Relaxed structures from a DFT study of CH2 adsorbed on Ir(111) precovered with 7.8 CO per nm²

They can include metastable forms and reference structures, such as a clean host or a free molecule. Learned potentials proposed many of the starting structures, and made any amorphous part.

A slab (C8Ir96O8), relaxed in rev-vdW-DF2 with the first 64 atoms held:
112
Lattice="10.9144 0 0 -5.4572 9.4522 0 0 0 27.5" pbc="T T F"
Ir 1.364 0.788 6
Ir 4.093 0.788 6
Ir 6.822 0.788 6
Ir 9.55 0.788 6
Ir 0 3.151 6
Ir 2.729 3.151 6
Ir 5.457 3.151 6
Ir 8.186 3.151 6
Ir -1.364 5.514 6
Ir 1.364 5.514 6
Ir 4.093 5.514 6
Ir 6.822 5.514 6
Ir -2.729 7.877 6
Ir 0 7.877 6
Ir 2.729 7.877 6
Ir 5.457 7.877 6
Ir 0 0 8.228
Ir 2.729 0 8.228
Ir 5.457 0 8.228
Ir 8.186 0 8.228
Ir -1.364 2.363 8.228
Ir 1.364 2.363 8.228
Ir 4.093 2.363 8.228
Ir 6.822 2.363 8.228
Ir -2.729 4.726 8.228
Ir 0 4.726 8.228
Ir 2.729 4.726 8.228
Ir 5.457 4.726 8.228
Ir -4.093 7.089 8.228
Ir -1.364 7.089 8.228
Ir 1.364 7.089 8.228
Ir 4.093 7.089 8.228
Ir 0 1.575 10.456
Ir 2.729 1.575 10.456
Ir 5.457 1.575 10.456
Ir 8.186 1.575 10.456
Ir -1.364 3.938 10.456
Ir 1.364 3.938 10.456
Ir 4.093 3.938 10.456
Ir 6.822 3.938 10.456
Ir -2.729 6.301 10.456
Ir 0 6.301 10.456
Ir 2.729 6.301 10.456
Ir 5.457 6.301 10.456
Ir -4.093 8.665 10.456
Ir -1.364 8.665 10.456
Ir 1.364 8.665 10.456
Ir 4.093 8.665 10.456
Ir 1.364 0.788 12.684
Ir 4.093 0.788 12.684
Ir 6.822 0.788 12.684
Ir 9.55 0.788 12.684
Ir 0 3.151 12.684
Ir 2.729 3.151 12.684
Ir 5.457 3.151 12.684
Ir 8.186 3.151 12.684
Ir -1.364 5.514 12.684
Ir 1.364 5.514 12.684
Ir 4.093 5.514 12.684
Ir 6.822 5.514 12.684
Ir -2.729 7.877 12.684
Ir 0 7.877 12.684
Ir 2.729 7.877 12.684
Ir 5.457 7.877 12.684
Ir 0.013 0 14.885
Ir 8.189 0.007 14.883
Ir 4.092 2.349 14.89
Ir 1.37 2.35 14.886
Ir 6.839 2.368 14.91
Ir 9.542 2.364 14.91
Ir -0.018 4.723 14.893
Ir 2.731 4.734 14.887
Ir 5.482 4.724 14.892
Ir -4.073 7.093 14.914
Ir -1.377 7.091 14.915
Ir 1.366 7.078 14.891
Ir 4.096 7.077 14.893
Ir -0.007 9.447 14.888
Ir 8.19 4.71 14.955
Ir -2.725 9.441 14.967
Ir 0.011 1.567 17.039
Ir 5.465 1.568 17.033
Ir 1.384 3.949 17.028
Ir 4.093 3.945 17.029
Ir 0.034 6.291 17.043
Ir 5.443 6.294 17.042
Ir 1.387 8.65 17.031
Ir 4.089 8.645 17.027
Ir -2.72 6.296 17.237
Ir 8.195 1.518 17.279
Ir 2.738 1.622 17.29
Ir -1.3 3.918 17.284
Ir 6.771 3.922 17.297
Ir 2.739 6.295 17.307
Ir -4.138 8.674 17.289
Ir -1.298 8.669 17.294
C 8.201 1.209 19.103
C 2.742 1.921 19.115
C -0.988 3.817 19.105
C 6.472 3.817 19.118
C -2.718 6.283 19.088
C -4.448 8.745 19.111
C -0.982 8.742 19.114
C 2.741 6.288 19.151
O 8.205 0.998 20.24
O -0.782 3.739 20.24
O -2.716 6.27 20.244
O -4.648 8.812 20.248
O 2.746 2.112 20.255
O 6.272 3.735 20.254
O 2.743 6.284 20.307
O -0.776 8.811 20.25

A slab (C8Ir96O8), relaxed in rev-vdW-DF2 with the first 64 atoms held:
112
Lattice="10.9144 0 0 -5.4572 9.4522 0 0 0 27.5" pbc="T T F"
Ir 1.364 0.788 6
Ir 4.093 0.788 6
Ir 6.822 0.788 6
Ir 9.55 0.788 6
Ir 0 3.151 6
Ir 2.729 3.151 6
Ir 5.457 3.151 6
Ir 8.186 3.151 6
Ir -1.364 5.514 6
Ir 1.364 5.514 6
Ir 4.093 5.514 6
Ir 6.822 5.514 6
Ir -2.729 7.877 6
Ir 0 7.877 6
Ir 2.729 7.877 6
Ir 5.457 7.877 6
Ir 0 0 8.228
Ir 2.729 0 8.228
Ir 5.457 0 8.228
Ir 8.186 0 8.228
Ir -1.364 2.363 8.228
Ir 1.364 2.363 8.228
Ir 4.093 2.363 8.228
Ir 6.822 2.363 8.228
Ir -2.729 4.726 8.228
Ir 0 4.726 8.228
Ir 2.729 4.726 8.228
Ir 5.457 4.726 8.228
Ir -4.093 7.089 8.228
Ir -1.364 7.089 8.228
Ir 1.364 7.089 8.228
Ir 4.093 7.089 8.228
Ir 0 1.575 10.456
Ir 2.729 1.575 10.456
Ir 5.457 1.575 10.456
Ir 8.186 1.575 10.456
Ir -1.364 3.938 10.456
Ir 1.364 3.938 10.456
Ir 4.093 3.938 10.456
Ir 6.822 3.938 10.456
Ir -2.729 6.301 10.456
Ir 0 6.301 10.456
Ir 2.729 6.301 10.456
Ir 5.457 6.301 10.456
Ir -4.093 8.665 10.456
Ir -1.364 8.665 10.456
Ir 1.364 8.665 10.456
Ir 4.093 8.665 10.456
Ir 1.364 0.788 12.684
Ir 4.093 0.788 12.684
Ir 6.822 0.788 12.684
Ir 9.55 0.788 12.684
Ir 0 3.151 12.684
Ir 2.729 3.151 12.684
Ir 5.457 3.151 12.684
Ir 8.186 3.151 12.684
Ir -1.364 5.514 12.684
Ir 1.364 5.514 12.684
Ir 4.093 5.514 12.684
Ir 6.822 5.514 12.684
Ir -2.729 7.877 12.684
Ir 0 7.877 12.684
Ir 2.729 7.877 12.684
Ir 5.457 7.877 12.684
Ir -1.348 2.357 14.91
Ir 1.363 2.359 14.895
Ir 4.11 2.357 14.91
Ir 6.82 2.359 14.895
Ir -2.721 4.724 14.892
Ir -0.009 4.718 14.914
Ir 2.736 4.724 14.892
Ir 5.448 4.718 14.914
Ir -1.348 7.083 14.91
Ir 1.363 7.085 14.895
Ir 4.11 7.083 14.91
Ir 6.82 7.085 14.895
Ir -0.009 9.444 14.914
Ir 5.448 9.444 14.914
Ir -2.721 9.45 14.892
Ir 2.736 9.45 14.892
Ir 2.736 1.57 17.043
Ir 8.193 1.57 17.043
Ir 1.379 3.928 17.043
Ir 6.836 3.928 17.043
Ir -2.722 6.296 17.043
Ir 2.736 6.296 17.043
Ir -4.078 8.654 17.043
Ir 1.379 8.654 17.043
Ir 0.044 1.566 17.278
Ir 5.501 1.566 17.278
Ir -1.389 3.935 17.28
Ir 4.068 3.935 17.28
Ir 0.044 6.292 17.278
Ir 5.501 6.292 17.278
Ir -1.389 8.661 17.28
Ir 4.068 8.661 17.28
C 0.314 1.551 19.107
C 5.771 1.551 19.107
C -1.651 3.918 19.11
C 3.806 3.918 19.11
C 0.314 6.277 19.107
C 5.771 6.277 19.107
C -1.651 8.644 19.11
C 3.806 8.644 19.11
O 0.502 1.539 20.247
O 5.96 1.539 20.247
O 0.502 6.265 20.247
O 5.96 6.265 20.247
O -1.831 3.905 20.252
O 3.626 3.905 20.252
O -1.831 8.631 20.252
O 3.626 8.63 20.252

A slab (C8Ir96O8), relaxed in rev-vdW-DF2 with the first 64 atoms held:
112
Lattice="10.9144 0 0 -5.4572 9.4522 0 0 0 27.5" pbc="T T F"
Ir 1.364 0.788 6
Ir 4.093 0.788 6
Ir 6.822 0.788 6
Ir 9.55 0.788 6
Ir 0 3.151 6
Ir 2.729 3.151 6
Ir 5.457 3.151 6
Ir 8.186 3.151 6
Ir -1.364 5.514 6
Ir 1.364 5.514 6
Ir 4.093 5.514 6
Ir 6.822 5.514 6
Ir -2.729 7.877 6
Ir 0 7.877 6
Ir 2.729 7.877 6
Ir 5.457 7.877 6
Ir 0 0 8.228
Ir 2.729 0 8.228
Ir 5.457 0 8.228
Ir 8.186 0 8.228
Ir -1.364 2.363 8.228
Ir 1.364 2.363 8.228
Ir 4.093 2.363 8.228
Ir 6.822 2.363 8.228
Ir -2.729 4.726 8.228
Ir 0 4.726 8.228
Ir 2.729 4.726 8.228
Ir 5.457 4.726 8.228
Ir -4.093 7.089 8.228
Ir -1.364 7.089 8.228
Ir 1.364 7.089 8.228
Ir 4.093 7.089 8.228
Ir 0 1.575 10.456
Ir 2.729 1.575 10.456
Ir 5.457 1.575 10.456
Ir 8.186 1.575 10.456
Ir -1.364 3.938 10.456
Ir 1.364 3.938 10.456
Ir 4.093 3.938 10.456
Ir 6.822 3.938 10.456
Ir -2.729 6.301 10.456
Ir 0 6.301 10.456
Ir 2.729 6.301 10.456
Ir 5.457 6.301 10.456
Ir -4.093 8.665 10.456
Ir -1.364 8.665 10.456
Ir 1.364 8.665 10.456
Ir 4.093 8.665 10.456
Ir 1.364 0.788 12.684
Ir 4.093 0.788 12.684
Ir 6.822 0.788 12.684
Ir 9.55 0.788 12.684
Ir 0 3.151 12.684
Ir 2.729 3.151 12.684
Ir 5.457 3.151 12.684
Ir 8.186 3.151 12.684
Ir -1.364 5.514 12.684
Ir 1.364 5.514 12.684
Ir 4.093 5.514 12.684
Ir 6.822 5.514 12.684
Ir -2.729 7.877 12.684
Ir 0 7.877 12.684
Ir 2.729 7.877 12.684
Ir 5.457 7.877 12.684
Ir -1.345 2.359 14.92
Ir 1.374 2.358 14.893
Ir 4.11 2.356 14.912
Ir 6.82 2.359 14.898
Ir -0.004 4.708 14.893
Ir 2.74 4.732 14.906
Ir 5.44 4.723 14.919
Ir 8.184 4.715 14.888
Ir -1.363 7.095 14.885
Ir 1.376 7.089 14.887
Ir 6.803 7.085 14.892
Ir -2.719 9.45 14.898
Ir -0.003 9.449 14.906
Ir 2.741 9.448 14.891
Ir 5.451 9.447 14.912
Ir 4.093 7.074 14.962
Ir 2.742 1.558 17.048
Ir 8.197 1.583 17.046
Ir 1.362 3.937 17.036
Ir 6.846 3.928 17.046
Ir -2.713 6.299 17.028
Ir -0.007 6.295 17.028
Ir -4.069 8.654 17.042
Ir 1.367 8.653 17.04
Ir 0.052 1.584 17.287
Ir 5.506 1.554 17.275
Ir 4.087 3.909 17.259
Ir -1.369 3.962 17.304
Ir 2.675 6.299 17.299
Ir 5.513 6.292 17.285
Ir -1.375 8.634 17.29
Ir 4.084 8.688 17.262
C 5.831 1.466 19.095
C 0.388 1.649 19.104
C 3.928 3.752 19.095
C -1.489 4.119 19.14
C 2.321 6.285 19.114
C 5.764 6.277 19.117
C -1.477 8.457 19.126
C 3.95 8.82 19.104
O 6.06 1.398 20.226
O 0.619 1.707 20.236
O 3.823 3.647 20.242
O 2.088 6.284 20.247
O -1.573 4.22 20.288
O 5.913 6.27 20.264
O -1.546 8.336 20.273
O 3.86 8.897 20.254

A slab (C8Ir96O8), relaxed in rev-vdW-DF2 with the first 64 atoms held:
112
Lattice="10.9144 0 0 -5.4572 9.4522 0 0 0 27.5" pbc="T T F"
Ir 1.364 0.788 6
Ir 4.093 0.788 6
Ir 6.822 0.788 6
Ir 9.55 0.788 6
Ir 0 3.151 6
Ir 2.729 3.151 6
Ir 5.457 3.151 6
Ir 8.186 3.151 6
Ir -1.364 5.514 6
Ir 1.364 5.514 6
Ir 4.093 5.514 6
Ir 6.822 5.514 6
Ir -2.729 7.877 6
Ir 0 7.877 6
Ir 2.729 7.877 6
Ir 5.457 7.877 6
Ir 0 0 8.228
Ir 2.729 0 8.228
Ir 5.457 0 8.228
Ir 8.186 0 8.228
Ir -1.364 2.363 8.228
Ir 1.364 2.363 8.228
Ir 4.093 2.363 8.228
Ir 6.822 2.363 8.228
Ir -2.729 4.726 8.228
Ir 0 4.726 8.228
Ir 2.729 4.726 8.228
Ir 5.457 4.726 8.228
Ir -4.093 7.089 8.228
Ir -1.364 7.089 8.228
Ir 1.364 7.089 8.228
Ir 4.093 7.089 8.228
Ir 0 1.575 10.456
Ir 2.729 1.575 10.456
Ir 5.457 1.575 10.456
Ir 8.186 1.575 10.456
Ir -1.364 3.938 10.456
Ir 1.364 3.938 10.456
Ir 4.093 3.938 10.456
Ir 6.822 3.938 10.456
Ir -2.729 6.301 10.456
Ir 0 6.301 10.456
Ir 2.729 6.301 10.456
Ir 5.457 6.301 10.456
Ir -4.093 8.665 10.456
Ir -1.364 8.665 10.456
Ir 1.364 8.665 10.456
Ir 4.093 8.665 10.456
Ir 1.364 0.788 12.684
Ir 4.093 0.788 12.684
Ir 6.822 0.788 12.684
Ir 9.55 0.788 12.684
Ir 0 3.151 12.684
Ir 2.729 3.151 12.684
Ir 5.457 3.151 12.684
Ir 8.186 3.151 12.684
Ir -1.364 5.514 12.684
Ir 1.364 5.514 12.684
Ir 4.093 5.514 12.684
Ir 6.822 5.514 12.684
Ir -2.729 7.877 12.684
Ir 0 7.877 12.684
Ir 2.729 7.877 12.684
Ir 5.457 7.877 12.684
Ir 5.456 0 14.89
Ir 8.191 0.007 14.883
Ir 1.369 2.361 14.873
Ir 4.106 2.367 14.89
Ir 6.839 2.377 14.916
Ir 9.534 2.371 14.912
Ir -2.723 4.716 14.946
Ir -0.012 4.73 14.893
Ir 2.738 4.737 14.904
Ir 5.461 4.718 14.927
Ir -4.081 7.085 14.925
Ir -1.377 7.094 14.921
Ir 1.364 7.078 14.89
Ir 4.1 7.065 14.901
Ir -5.453 9.448 14.883
Ir -2.727 9.427 14.92
Ir 0.036 1.572 17.039
Ir 2.718 1.583 17.04
Ir 5.461 1.561 17.036
Ir 1.374 3.921 17.032
Ir 0.029 6.299 17.049
Ir 4.101 8.647 17.028
Ir 1.38 8.657 17.026
Ir 5.446 6.309 17.063
Ir -2.715 6.308 17.246
Ir 8.205 1.515 17.282
Ir -1.291 3.919 17.285
Ir 4.067 3.905 17.297
Ir 6.807 3.921 17.273
Ir 2.723 6.327 17.303
Ir -4.124 8.694 17.308
Ir -1.314 8.691 17.293
C 8.248 1.17 19.1
C 3.805 3.695 19.114
C -0.968 3.843 19.105
C 6.756 3.832 19.116
C -2.669 6.365 19.095
C 2.63 6.526 19.137
C -4.36 8.887 19.129
C -1.067 8.926 19.111
O 8.283 0.931 20.231
O 3.615 3.553 20.246
O -0.756 3.784 20.24
O -2.631 6.41 20.249
O -0.901 9.095 20.243
O 6.728 3.76 20.269
O 2.567 6.665 20.283
O -4.517 9.024 20.266

A slab (C9H2Ir96O8), relaxed in rev-vdW-DF2 with the first 64 atoms held:
115
Lattice="10.9144 0 0 -5.4572 9.4522 0 0 0 27.5" pbc="T T F"
Ir 1.364 0.788 6
Ir 4.093 0.788 6
Ir 6.822 0.788 6
Ir 9.55 0.788 6
Ir 0 3.151 6
Ir 2.729 3.151 6
Ir 5.457 3.151 6
Ir 8.186 3.151 6
Ir -1.364 5.514 6
Ir 1.364 5.514 6
Ir 4.093 5.514 6
Ir 6.822 5.514 6
Ir -2.729 7.877 6
Ir 0 7.877 6
Ir 2.729 7.877 6
Ir 5.457 7.877 6
Ir 0 0 8.228
Ir 2.729 0 8.228
Ir 5.457 0 8.228
Ir 8.186 0 8.228
Ir -1.364 2.363 8.228
Ir 1.364 2.363 8.228
Ir 4.093 2.363 8.228
Ir 6.822 2.363 8.228
Ir -2.729 4.726 8.228
Ir 0 4.726 8.228
Ir 2.729 4.726 8.228
Ir 5.457 4.726 8.228
Ir -4.093 7.089 8.228
Ir -1.364 7.089 8.228
Ir 1.364 7.089 8.228
Ir 4.093 7.089 8.228
Ir 0 1.575 10.456
Ir 2.729 1.575 10.456
Ir 5.457 1.575 10.456
Ir 8.186 1.575 10.456
Ir -1.364 3.938 10.456
Ir 1.364 3.938 10.456
Ir 4.093 3.938 10.456
Ir 6.822 3.938 10.456
Ir -2.729 6.301 10.456
Ir 0 6.301 10.456
Ir 2.729 6.301 10.456
Ir 5.457 6.301 10.456
Ir -4.093 8.665 10.456
Ir -1.364 8.665 10.456
Ir 1.364 8.665 10.456
Ir 4.093 8.665 10.456
Ir 1.364 0.788 12.684
Ir 4.093 0.788 12.684
Ir 6.822 0.788 12.684
Ir 9.55 0.788 12.684
Ir 0 3.151 12.684
Ir 2.729 3.151 12.684
Ir 5.457 3.151 12.684
Ir 8.186 3.151 12.684
Ir -1.364 5.514 12.684
Ir 1.364 5.514 12.684
Ir 4.093 5.514 12.684
Ir 6.822 5.514 12.684
Ir -2.729 7.877 12.684
Ir 0 7.877 12.684
Ir 2.729 7.877 12.684
Ir 5.457 7.877 12.684
Ir 0.025 0.015 14.899
Ir 8.175 0.003 14.887
Ir 1.375 2.341 14.927
Ir 6.805 2.367 14.912
Ir 9.553 2.35 14.88
Ir 0.019 4.727 14.89
Ir 2.73 4.701 14.899
Ir 5.465 4.7 14.912
Ir 8.183 4.727 14.881
Ir -4.076 7.101 14.881
Ir -1.359 7.11 14.889
Ir 1.353 7.101 14.902
Ir 4.1 7.084 14.861
Ir 0.001 9.45 14.947
Ir 2.736 0.005 14.961
Ir 4.1 2.361 14.952
Ir 8.205 1.567 17.033
Ir -1.381 3.93 17.016
Ir -2.703 6.28 17.026
Ir 2.789 6.317 17.014
Ir 5.461 6.314 17.028
Ir 4.11 8.643 17.022
Ir 1.337 3.981 17.13
Ir 0.016 6.245 17.143
Ir 2.716 1.592 17.235
Ir -0.048 1.593 17.292
Ir 5.501 1.57 17.252
Ir 4.093 3.995 17.3
Ir 6.877 3.969 17.294
Ir -4.116 8.609 17.293
Ir -1.342 8.6 17.265
Ir 1.446 8.623 17.304
C 0.689 5.111 18.751
C 2.622 1.638 19.087
C 5.641 1.582 19.096
C -0.393 1.691 19.105
C 7.181 4.183 19.106
C 4.041 4.308 19.118
C -1.308 8.306 19.094
C -4.36 8.35 19.108
C 1.778 8.466 19.113
H -0.101 4.666 19.378
H 1.469 5.567 19.381
O 5.731 1.59 20.248
O 2.558 1.658 20.24
O -0.632 1.771 20.234
O 7.393 4.338 20.232
O -1.288 8.114 20.234
O -4.524 8.181 20.24
O 2.005 8.343 20.241
O 4.008 4.527 20.253

A slab (C9H2Ir96O8), relaxed in rev-vdW-DF2 with the first 64 atoms held:
115
Lattice="10.9144 0 0 -5.4572 9.4522 0 0 0 27.5" pbc="T T F"
Ir 1.364 0.788 6
Ir 4.093 0.788 6
Ir 6.822 0.788 6
Ir 9.55 0.788 6
Ir 0 3.151 6
Ir 2.729 3.151 6
Ir 5.457 3.151 6
Ir 8.186 3.151 6
Ir -1.364 5.514 6
Ir 1.364 5.514 6
Ir 4.093 5.514 6
Ir 6.822 5.514 6
Ir -2.729 7.877 6
Ir 0 7.877 6
Ir 2.729 7.877 6
Ir 5.457 7.877 6
Ir 0 0 8.228
Ir 2.729 0 8.228
Ir 5.457 0 8.228
Ir 8.186 0 8.228
Ir -1.364 2.363 8.228
Ir 1.364 2.363 8.228
Ir 4.093 2.363 8.228
Ir 6.822 2.363 8.228
Ir -2.729 4.726 8.228
Ir 0 4.726 8.228
Ir 2.729 4.726 8.228
Ir 5.457 4.726 8.228
Ir -4.093 7.089 8.228
Ir -1.364 7.089 8.228
Ir 1.364 7.089 8.228
Ir 4.093 7.089 8.228
Ir 0 1.575 10.456
Ir 2.729 1.575 10.456
Ir 5.457 1.575 10.456
Ir 8.186 1.575 10.456
Ir -1.364 3.938 10.456
Ir 1.364 3.938 10.456
Ir 4.093 3.938 10.456
Ir 6.822 3.938 10.456
Ir -2.729 6.301 10.456
Ir 0 6.301 10.456
Ir 2.729 6.301 10.456
Ir 5.457 6.301 10.456
Ir -4.093 8.665 10.456
Ir -1.364 8.665 10.456
Ir 1.364 8.665 10.456
Ir 4.093 8.665 10.456
Ir 1.364 0.788 12.684
Ir 4.093 0.788 12.684
Ir 6.822 0.788 12.684
Ir 9.55 0.788 12.684
Ir 0 3.151 12.684
Ir 2.729 3.151 12.684
Ir 5.457 3.151 12.684
Ir 8.186 3.151 12.684
Ir -1.364 5.514 12.684
Ir 1.364 5.514 12.684
Ir 4.093 5.514 12.684
Ir 6.822 5.514 12.684
Ir -2.729 7.877 12.684
Ir 0 7.877 12.684
Ir 2.729 7.877 12.684
Ir 5.457 7.877 12.684
Ir 8.206 0.007 14.907
Ir 1.356 2.346 14.886
Ir 4.097 2.359 14.89
Ir 6.83 2.356 14.895
Ir -2.725 4.721 14.878
Ir 0.001 4.716 14.883
Ir 2.733 4.735 14.887
Ir 5.454 4.73 14.899
Ir -1.363 7.106 14.89
Ir 1.39 7.095 14.896
Ir 6.812 7.099 14.908
Ir -2.727 9.435 14.906
Ir 0.014 9.446 14.881
Ir 5.452 9.446 14.945
Ir -1.358 2.356 14.959
Ir 4.106 7.081 14.952
Ir 2.723 1.57 17.027
Ir 1.391 3.925 17.026
Ir 6.858 3.948 17.018
Ir -2.699 6.299 17.028
Ir 0.018 6.298 17.026
Ir 1.369 8.672 17.035
Ir 5.436 1.597 17.135
Ir 4.101 3.876 17.146
Ir 4.076 8.653 17.246
Ir 0.043 1.603 17.287
Ir 8.147 1.593 17.283
Ir -1.345 3.998 17.293
Ir 5.497 6.241 17.278
Ir 2.697 6.253 17.291
Ir -4.04 8.648 17.27
Ir -1.294 8.65 17.294
C 4.734 2.716 18.743
C 7.884 1.669 19.111
C 0.218 1.794 19.116
C -1.397 4.364 19.106
C 5.623 5.95 19.099
C 2.431 6.017 19.108
C -3.884 8.6 19.109
C -0.926 8.633 19.105
C 3.987 8.602 19.093
H 3.939 2.251 19.351
H 5.502 3.158 19.397
O -1.439 4.609 20.236
O 5.698 5.737 20.234
O 2.256 5.845 20.238
O -0.657 8.628 20.23
O 3.941 8.563 20.247
O 7.716 1.749 20.252
O 0.324 1.931 20.26
O -3.781 8.567 20.26

A slab (C9H2Ir96O8), relaxed in rev-vdW-DF2 with the first 64 atoms held:
115
Lattice="10.9144 0 0 -5.4572 9.4522 0 0 0 27.5" pbc="T T F"
Ir 1.364 0.788 6
Ir 4.093 0.788 6
Ir 6.822 0.788 6
Ir 9.55 0.788 6
Ir 0 3.151 6
Ir 2.729 3.151 6
Ir 5.457 3.151 6
Ir 8.186 3.151 6
Ir -1.364 5.514 6
Ir 1.364 5.514 6
Ir 4.093 5.514 6
Ir 6.822 5.514 6
Ir -2.729 7.877 6
Ir 0 7.877 6
Ir 2.729 7.877 6
Ir 5.457 7.877 6
Ir 0 0 8.228
Ir 2.729 0 8.228
Ir 5.457 0 8.228
Ir 8.186 0 8.228
Ir -1.364 2.363 8.228
Ir 1.364 2.363 8.228
Ir 4.093 2.363 8.228
Ir 6.822 2.363 8.228
Ir -2.729 4.726 8.228
Ir 0 4.726 8.228
Ir 2.729 4.726 8.228
Ir 5.457 4.726 8.228
Ir -4.093 7.089 8.228
Ir -1.364 7.089 8.228
Ir 1.364 7.089 8.228
Ir 4.093 7.089 8.228
Ir 0 1.575 10.456
Ir 2.729 1.575 10.456
Ir 5.457 1.575 10.456
Ir 8.186 1.575 10.456
Ir -1.364 3.938 10.456
Ir 1.364 3.938 10.456
Ir 4.093 3.938 10.456
Ir 6.822 3.938 10.456
Ir -2.729 6.301 10.456
Ir 0 6.301 10.456
Ir 2.729 6.301 10.456
Ir 5.457 6.301 10.456
Ir -4.093 8.665 10.456
Ir -1.364 8.665 10.456
Ir 1.364 8.665 10.456
Ir 4.093 8.665 10.456
Ir 1.364 0.788 12.684
Ir 4.093 0.788 12.684
Ir 6.822 0.788 12.684
Ir 9.55 0.788 12.684
Ir 0 3.151 12.684
Ir 2.729 3.151 12.684
Ir 5.457 3.151 12.684
Ir 8.186 3.151 12.684
Ir -1.364 5.514 12.684
Ir 1.364 5.514 12.684
Ir 4.093 5.514 12.684
Ir 6.822 5.514 12.684
Ir -2.729 7.877 12.684
Ir 0 7.877 12.684
Ir 2.729 7.877 12.684
Ir 5.457 7.877 12.684
Ir 0.026 0.005 14.904
Ir 1.363 2.338 14.921
Ir 4.104 2.346 14.908
Ir 6.816 2.36 14.9
Ir 9.554 2.353 14.878
Ir 0.015 4.729 14.883
Ir 2.736 4.708 14.883
Ir 5.476 4.717 14.916
Ir 8.178 4.736 14.884
Ir -4.094 7.09 14.918
Ir -1.369 7.106 14.892
Ir 1.353 7.101 14.897
Ir 4.107 7.09 14.875
Ir 0.001 9.445 14.949
Ir 2.723 9.449 14.891
Ir 2.74 0.009 14.961
Ir 8.203 1.565 17.026
Ir -1.375 3.934 17.018
Ir 4.085 3.943 17.045
Ir -2.693 6.275 17.041
Ir 2.77 6.29 17.011
Ir 4.105 8.661 17.026
Ir 1.37 3.987 17.137
Ir 0.019 6.239 17.144
Ir -0.048 1.599 17.286
Ir 2.728 1.618 17.258
Ir 5.49 1.583 17.253
Ir 6.874 3.946 17.289
Ir 5.43 6.285 17.3
Ir -4.102 8.642 17.253
Ir -1.339 8.605 17.265
Ir 1.44 8.624 17.297
C 0.708 5.117 18.753
C 5.605 1.613 19.098
C -0.393 1.732 19.098
C 2.667 1.911 19.087
C 7.252 4.048 19.096
C 5.078 6.154 19.109
C -1.266 8.321 19.094
C 1.794 8.483 19.105
C -4.205 8.611 19.099
H -0.07 4.657 19.384
H 1.491 5.578 19.377
O -0.632 1.841 20.225
O 2.617 2.095 20.228
O 7.518 4.139 20.218
O 4.829 6.046 20.234
O -1.212 8.138 20.235
O 2.041 8.373 20.23
O 5.691 1.612 20.251
O -4.274 8.603 20.253

A slab (C8Ir96O8), relaxed in rev-vdW-DF2 with the first 64 atoms held:
112
Lattice="10.9144 0 0 -5.4572 9.4522 0 0 0 27.5" pbc="T T F"
Ir 1.364 0.788 6
Ir 4.093 0.788 6
Ir 6.822 0.788 6
Ir 9.55 0.788 6
Ir 0 3.151 6
Ir 2.729 3.151 6
Ir 5.457 3.151 6
Ir 8.186 3.151 6
Ir -1.364 5.514 6
Ir 1.364 5.514 6
Ir 4.093 5.514 6
Ir 6.822 5.514 6
Ir -2.729 7.877 6
Ir 0 7.877 6
Ir 2.729 7.877 6
Ir 5.457 7.877 6
Ir 0 0 8.228
Ir 2.729 0 8.228
Ir 5.457 0 8.228
Ir 8.186 0 8.228
Ir -1.364 2.363 8.228
Ir 1.364 2.363 8.228
Ir 4.093 2.363 8.228
Ir 6.822 2.363 8.228
Ir -2.729 4.726 8.228
Ir 0 4.726 8.228
Ir 2.729 4.726 8.228
Ir 5.457 4.726 8.228
Ir -4.093 7.089 8.228
Ir -1.364 7.089 8.228
Ir 1.364 7.089 8.228
Ir 4.093 7.089 8.228
Ir 0 1.575 10.456
Ir 2.729 1.575 10.456
Ir 5.457 1.575 10.456
Ir 8.186 1.575 10.456
Ir -1.364 3.938 10.456
Ir 1.364 3.938 10.456
Ir 4.093 3.938 10.456
Ir 6.822 3.938 10.456
Ir -2.729 6.301 10.456
Ir 0 6.301 10.456
Ir 2.729 6.301 10.456
Ir 5.457 6.301 10.456
Ir -4.093 8.665 10.456
Ir -1.364 8.665 10.456
Ir 1.364 8.665 10.456
Ir 4.093 8.665 10.456
Ir 1.364 0.788 12.684
Ir 4.093 0.788 12.684
Ir 6.822 0.788 12.684
Ir 9.55 0.788 12.684
Ir 0 3.151 12.684
Ir 2.729 3.151 12.684
Ir 5.457 3.151 12.684
Ir 8.186 3.151 12.684
Ir -1.364 5.514 12.684
Ir 1.364 5.514 12.684
Ir 4.093 5.514 12.684
Ir 6.822 5.514 12.684
Ir -2.729 7.877 12.684
Ir 0 7.877 12.684
Ir 2.729 7.877 12.684
Ir 5.457 7.877 12.684
Ir 0.018 0.013 14.906
Ir 5.455 0.002 14.95
Ir 8.174 0.004 14.89
Ir 1.374 2.332 14.918
Ir 9.546 2.347 14.885
Ir 6.806 2.369 14.915
Ir 0.011 4.722 14.884
Ir 2.741 4.704 14.888
Ir 5.461 4.702 14.913
Ir 8.178 4.723 14.887
Ir -4.083 7.095 14.886
Ir -1.362 7.114 14.883
Ir 1.363 7.112 14.887
Ir 4.102 7.087 14.868
Ir 2.73 0.003 14.956
Ir 4.103 2.356 14.954
Ir 8.202 1.568 17.037
Ir -1.331 3.96 17.04
Ir 1.343 3.965 17.042
Ir -2.7 6.281 17.027
Ir 0.015 6.262 17.038
Ir 2.738 6.293 17.035
Ir 5.445 6.311 17.033
Ir 4.102 8.638 17.027
Ir 2.71 1.587 17.244
Ir -0.05 1.599 17.303
Ir 5.499 1.573 17.251
Ir 4.078 3.991 17.298
Ir 6.884 3.968 17.287
Ir -4.122 8.605 17.295
Ir -1.346 8.597 17.281
Ir 1.435 8.616 17.301
C 2.629 1.618 19.094
C 5.646 1.582 19.095
C -0.39 1.718 19.116
C 7.166 4.191 19.102
C 3.998 4.311 19.117
C -1.32 8.31 19.108
C -4.372 8.35 19.11
C 1.762 8.431 19.112
O 2.573 1.626 20.248
O 5.74 1.587 20.247
O -0.628 1.797 20.244
O 7.355 4.351 20.231
O -1.3 8.118 20.247
O -4.541 8.186 20.242
O 1.983 8.305 20.24
O 3.955 4.526 20.253
